Relaxed structures: Fm-3m Cu(100) on Pnma Ni2Si(100)

4 cells of Cu(100) on 1 of Ni2Si(100), with [001] along [010]; the film is strained by +3.6% and −2.0% in the plane and −0.6% along its normal. The learned potential PET-MAD placed the film on the substrate, for up to three pairs of terminations. DFT then relaxed up to 6 Å on each side of the interface, with the rest of the substrate held and the rest of the film rigid, and the same atoms of each slab alone.

The interface (Cu28Ni20Si10), relaxed in r2SCAN+rVV10:
58
Lattice="3.698 0 0 0 6.9961 0 0 0 38.4" pbc="T T F"
Ni 0.924 0.457 7.648
Si 0.925 2.733 7.733
Si 2.773 6.284 8.113
Ni 2.773 3.982 8.242
Ni 2.773 1.614 8.805
Ni 0.925 5.438 9.205
Si 0.926 0.747 9.966
Ni 0.925 3.05 10.004
Si 2.775 4.261 10.512
Ni 2.774 6.555 10.591
Ni 2.773 1.965 11.298
Ni 0.924 4.97 11.703
Ni 0.924 0.415 12.275
Si 0.925 2.7 12.481
Si 2.774 6.198 12.885
Ni 2.774 3.917 13.071
Ni 2.774 1.426 13.731
Ni 0.925 5.503 14.18
Ni 0.925 3.022 14.684
Si 0.925 0.814 14.967
Si 2.774 4.215 15.363
Ni 2.774 6.534 15.471
Ni 2.774 2.069 16.271
Ni 0.926 4.392 16.749
Ni 0.926 0.202 17.062
Si 2.775 5.802 17.628
Si 0.926 2.292 18.075
Ni 2.775 3.633 18.436
Ni 2.775 0.906 18.548
Ni 0.926 5.588 18.873
Cu 0.927 0.566 20.275
Cu 0.927 3.774 20.322
Cu 2.776 5.693 20.352
Cu 2.776 2.223 20.501
Cu 0.927 5.689 22.028
Cu 2.776 0.417 22.1
Cu 2.776 3.977 22.119
Cu 0.927 2.173 22.193
Cu 0.928 0.406 23.86
Cu 2.777 2.189 23.866
Cu 0.928 3.963 23.86
Cu 2.777 5.693 23.863
Cu 2.777 0.44 25.612
Cu 0.928 2.189 25.612
Cu 2.777 3.938 25.612
Cu 0.928 5.687 25.612
Cu 0.928 0.44 27.353
Cu 2.777 2.189 27.353
Cu 0.928 3.938 27.353
Cu 2.777 5.687 27.353
Cu 2.774 0.44 29.12
Cu 0.925 2.189 29.12
Cu 2.774 3.938 29.12
Cu 0.925 5.687 29.12
Cu 0.925 0.439 30.826
Cu 2.774 2.188 30.826
Cu 0.925 3.937 30.826
Cu 2.774 5.686 30.826

The strained slab of Fm-3m Cu(100) alone (Cu28), relaxed in r2SCAN+rVV10:
28
Lattice="3.698 0 0 0 6.9961 0 0 0 24" pbc="T T F"
Cu 0.929 0.439 6.717
Cu 2.778 2.189 6.717
Cu 0.929 3.938 6.717
Cu 2.778 5.686 6.717
Cu 2.778 0.44 8.443
Cu 0.929 2.189 8.443
Cu 2.778 3.938 8.444
Cu 0.929 5.687 8.444
Cu 0.93 0.44 10.226
Cu 2.779 2.188 10.226
Cu 0.93 3.937 10.226
Cu 2.779 5.687 10.226
Cu 2.78 0.439 12.001
Cu 0.931 2.188 12.001
Cu 2.78 3.938 12.001
Cu 0.931 5.687 12.001
Cu 0.931 0.44 13.743
Cu 2.78 2.189 13.743
Cu 0.931 3.938 13.743
Cu 2.78 5.687 13.743
Cu 2.777 0.44 15.51
Cu 0.928 2.189 15.51
Cu 2.777 3.938 15.51
Cu 0.928 5.687 15.51
Cu 0.928 0.439 17.215
Cu 2.777 2.188 17.215
Cu 0.928 3.937 17.215
Cu 2.777 5.686 17.215

The interface (Cu28Ni20Si10), relaxed in r2SCAN+rVV10:
58
Lattice="3.698 0 0 0 6.9961 0 0 0 38.4" pbc="T T F"
Ni 0.925 4.843 7.52
Ni 0.927 0.346 8.139
Si 0.927 2.627 8.173
Si 2.776 6.073 8.224
Ni 2.775 3.864 8.83
Ni 2.775 1.465 9.297
Ni 0.927 5.466 9.821
Si 0.927 0.732 10.5
Ni 0.925 3.023 10.463
Si 2.775 4.254 11.063
Ni 2.775 6.543 11.149
Ni 2.772 1.973 11.794
Ni 0.924 4.97 12.236
Ni 0.925 0.418 12.815
Si 0.925 2.7 13.001
Si 2.774 6.198 13.405
Ni 2.774 3.917 13.591
Ni 2.774 1.431 14.232
Ni 0.925 5.542 14.675
Ni 0.925 3.066 15.224
Si 0.925 0.81 15.483
Si 2.774 4.237 15.919
Ni 2.774 6.537 16.041
Ni 2.774 2.044 16.658
Ni 0.925 4.869 17.158
Ni 0.925 0.347 17.651
Si 2.774 6.054 18.274
Si 0.926 2.535 18.422
Ni 2.775 3.822 18.443
Ni 2.775 1.235 18.97
Cu 0.927 4.631 20.064
Cu 0.926 1.111 20.543
Cu 2.776 2.932 20.649
Cu 2.776 6.316 20.559
Cu 0.927 6.312 22.236
Cu 2.776 1.106 22.256
Cu 0.927 2.93 22.264
Cu 2.776 4.649 22.264
Cu 0.928 1.125 23.978
Cu 2.777 2.878 23.994
Cu 0.928 4.626 24.017
Cu 2.777 6.378 24.014
Cu 2.777 1.128 25.749
Cu 0.928 2.877 25.749
Cu 2.777 4.626 25.749
Cu 0.928 6.375 25.749
Cu 0.928 1.129 27.49
Cu 2.777 2.878 27.49
Cu 0.928 4.627 27.49
Cu 2.777 6.376 27.49
Cu 2.774 1.128 29.257
Cu 0.925 2.877 29.257
Cu 2.774 4.627 29.257
Cu 0.925 6.376 29.257
Cu 0.925 1.128 30.962
Cu 2.774 2.877 30.962
Cu 0.925 4.626 30.962
Cu 2.774 6.375 30.962

The interface (Cu28Ni20Si10), relaxed in r2SCAN+rVV10:
58
Lattice="3.698 0 0 0 6.9961 0 0 0 38.4" pbc="T T F"
Ni 2.776 1.722 7.55
Ni 0.926 4.984 7.835
Si 0.926 2.739 8.386
Si 2.776 6.193 8.48
Ni 0.926 0.436 8.599
Ni 2.776 3.917 9.09
Ni 2.775 1.501 9.867
Ni 0.927 5.511 10.191
Ni 0.925 3.04 10.752
Si 0.926 0.74 10.978
Si 2.775 4.264 11.359
Ni 2.775 6.542 11.612
Ni 2.772 2.028 12.235
Ni 0.925 4.943 12.621
Ni 0.925 0.418 13.251
Si 0.925 2.7 13.437
Si 2.774 6.176 13.841
Ni 2.774 3.903 14.079
Ni 2.774 1.416 14.657
Ni 0.925 5.535 15.069
Ni 0.925 3.068 15.72
Si 0.925 0.77 15.897
Si 2.774 4.272 16.365
Ni 2.774 6.549 16.486
Ni 2.774 2.011 17.112
Ni 0.925 5.076 17.547
Ni 0.925 0.519 18.146
Si 0.925 2.755 18.311
Ni 2.774 3.942 18.769
Si 2.774 6.326 18.789
Cu 2.775 1.607 19.938
Cu 0.926 3.487 20.501
Cu 0.926 6.81 20.475
Cu 2.775 5.16 20.779
Cu 0.926 1.63 22.141
Cu 2.775 0.021 22.226
Cu 2.775 3.247 22.178
Cu 0.926 5.144 22.358
Cu 2.776 1.649 24.002
Cu 0.927 3.346 23.967
Cu 2.775 5.125 23.969
Cu 0.927 6.928 23.985
Cu 0.927 1.643 25.728
Cu 2.776 3.392 25.728
Cu 0.927 5.141 25.728
Cu 2.776 6.89 25.728
Cu 2.776 1.643 27.469
Cu 0.927 3.392 27.469
Cu 2.776 5.141 27.469
Cu 0.927 6.89 27.469
Cu 0.924 1.643 29.236
Cu 2.773 3.392 29.236
Cu 0.924 5.141 29.236
Cu 2.773 6.89 29.236
Cu 2.773 1.642 30.941
Cu 0.924 3.391 30.941
Cu 2.773 5.14 30.941
Cu 0.924 6.889 30.941
